Relaxed surfaces of VAl38N39 (Cm)

Miller indices refer to the conventional cell with roughly a = 5.4 Å, b = 9.3 Å, c = 32.5 Å, beta = 93.2°. A slab's termination, or an adsorbate's site, needn't be the most stable one. Unless it was free, the lattice is the bulk crystal's, which may come from another functional.

A (001) slab (38 Al, 39 N and 1 V atoms), relaxed in r2SCAN with the first 54 atoms held:
78
Lattice="5.3887 0 0 -2.6943 4.6667 0 0 0 45.092" pbc="T T F"
Al 1.795 0.003 12.255
Al -0.895 1.556 12.255
Al 1.795 3.108 12.255
N 3.592 0 12.842
N 0.898 1.556 12.848
N -1.796 3.111 12.842
Al 3.592 0 14.742
Al 0.898 1.556 14.746
Al -1.796 3.111 14.742
N 4.49 1.556 15.332
N 1.797 3.112 15.332
N -0.898 4.666 15.332
Al 1.796 0 17.23
Al -0.898 1.556 17.23
Al 1.796 3.111 17.231
N 3.592 0 17.832
N 0.898 1.556 17.831
N -1.796 3.111 17.832
Al 3.592 0 19.744
Al 0.898 1.555 19.744
Al -1.796 3.111 19.744
N 0 0 20.333
N 2.694 1.555 20.333
N 0 3.111 20.333
Al 0 0 22.233
Al 2.694 1.555 22.233
Al 0 3.111 22.233
N 3.592 0 22.821
N 0.898 1.555 22.822
N -1.796 3.111 22.821
Al 3.592 0 24.721
Al 0.898 1.556 24.721
Al -1.796 3.111 24.721
N 0 0 25.309
N 2.694 1.555 25.31
N 0 3.111 25.31
Al 0 0 27.208
Al 2.694 1.555 27.209
Al 0 3.111 27.209
N 3.593 0 27.798
N 0.898 1.555 27.798
N -1.797 3.111 27.798
Al 3.593 0 29.697
Al 0.898 1.555 29.697
Al -1.797 3.112 29.697
N 0 0 30.29
N 2.694 1.556 30.284
N 0 3.111 30.284
Al 0 0 32.192
Al 2.694 1.556 32.182
Al 0 3.111 32.182
N 3.588 0 32.773
N 0.9 1.559 32.773
N -1.794 3.107 32.773
Al 1.798 3.115 7.154
Al 4.473 1.567 7.303
Al -0.88 4.657 7.303
N 0.895 1.55 7.824
N 3.586 3.119 7.866
N 0.908 4.665 7.866
Al 0.9 1.559 9.759
Al 3.585 3.113 9.78
Al 0.904 4.661 9.78
N 1.796 0.004 10.342
N -0.895 1.557 10.342
N 1.793 3.106 10.352
Al 3.578 0 34.683
Al 0.905 1.568 34.683
Al -1.789 3.099 34.683
N 0 0 35.233
N 2.694 1.555 35.234
N 0 3.111 35.234
V 0 0 37.199
Al 2.694 1.556 37.155
Al 0 3.111 37.155
N 3.655 0 37.562
N 0.866 1.501 37.562
N -1.828 3.166 37.562
